Relaxed crystal structures

NaW2O2Br6 (Immm), relaxed in r2SCAN+rVV10:
{"group": "Immm", "cell": {"a": 3.769, "b": 10.332, "c": 13.043}, "sites": [["Na", "2a", 0, 0, 0], ["W", "4h", 0, 0.1386, 0.5], ["O", "4g", 0, 0.3613, 0], ["Br", "4i", 0, 0, 0.34], ["Br", "8l", 0, 0.3245, 0.3695]]}

PbW2O2Cl6 (Immm), relaxed in r2SCAN+rVV10:
{"group": "Immm", "cell": {"a": 3.783, "b": 9.841, "c": 12.227}, "sites": [["Pb", "2a", 0, 0, 0], ["W", "4h", 0, 0.1374, 0.5], ["O", "4g", 0, 0.3542, 0], ["Cl", "4i", 0, 0, 0.3396], ["Cl", "8l", 0, 0.3273, 0.3664]]}

WOClF (Immm), relaxed in r2SCAN+rVV10:
{"group": "Immm", "cell": {"a": 3.769, "b": 5.942, "c": 11.526}, "sites": [["W", "4h", 0, 0.2229, 0.5], ["O", "4g", 0, 0.2587, 0], ["Cl", "4i", 0, 0, 0.3291], ["F", "4j", 0.5, 0, 0.1109]]}

WOBrF (Immm), relaxed in r2SCAN+rVV10:
{"group": "Immm", "cell": {"a": 3.775, "b": 6.006, "c": 12.052}, "sites": [["W", "4h", 0, 0.2235, 0.5], ["O", "4g", 0, 0.2582, 0], ["Br", "4i", 0, 0, 0.3234], ["F", "4j", 0.5, 0, 0.1055]]}

W2O2Cl3F (Cm), relaxed in r2SCAN+rVV10:
{"group": "Cm", "cell": {"a": 12.972, "b": 3.77, "c": 6.183, "beta": 105.25}, "sites": [["W", "2a", 0, 0, 0.216], ["W", "2a", 0.0007, 0, 0.7809], ["O", "2a", 0.0016, 0.5, 0.231], ["O", "2a", 0.0025, 0.5, 0.7676], ["Cl", "2a", 0.1593, 0, 0.0871], ["Cl", "2a", 0.8458, 0, 0.9113], ["Cl", "2a", 0.8624, 0, 0.4234], ["F", "2a", 0.0961, 0, 0.5508]]}

WOBr2 (C2/m), relaxed in r2SCAN+rVV10:
{"group": "C2/m", "cell": {"a": 13.959, "b": 3.782, "c": 6.74, "beta": 105.2}, "sites": [["W", "4i", -0.0004, 0, 0.2034], ["O", "4i", -0.0005, 0.5, 0.2134], ["Br", "4i", 0.1576, 0, 0.0873], ["Br", "4i", 0.1287, 0, 0.5691]]}

WOBrCl (C2/m), relaxed in r2SCAN+rVV10:
{"group": "C2/m", "cell": {"a": 13.242, "b": 3.777, "c": 6.635, "beta": 104.55}, "sites": [["W", "4i", 0, 0, 0.2033], ["O", "4i", 0, 0.5, 0.2139], ["Cl", "4i", 0.1539, 0, 0.0773], ["Br", "4i", 0.1366, 0, 0.5684]]}

RbWO2F2 (P4/mmm), relaxed in r2SCAN+rVV10:
{"group": "P4/mmm", "cell": {"a": 3.801, "c": 6.497}, "sites": [["W", "1a", 0, 0, 0], ["O", "2f", 0, 0.5, 0], ["F", "2g", 0, 0, 0.3056], ["Rb", "1d", 0.5, 0.5, 0.5]]}

W2O2BrCl3 (Cm), relaxed in r2SCAN+rVV10:
{"group": "Cm", "cell": {"a": 13.088, "b": 3.775, "c": 6.531, "beta": 104.5}, "sites": [["W", "2a", 0, 0, 0.2065], ["W", "2a", 0.0004, 0, 0.7935], ["O", "2a", -0.0004, 0.5, 0.2173], ["O", "2a", 0.0002, 0.5, 0.7825], ["Cl", "2a", 0.1549, 0, 0.0789], ["Cl", "2a", 0.8442, 0, 0.9213], ["Cl", "2a", 0.873, 0, 0.4364], ["Br", "2a", 0.1412, 0, 0.57]]}
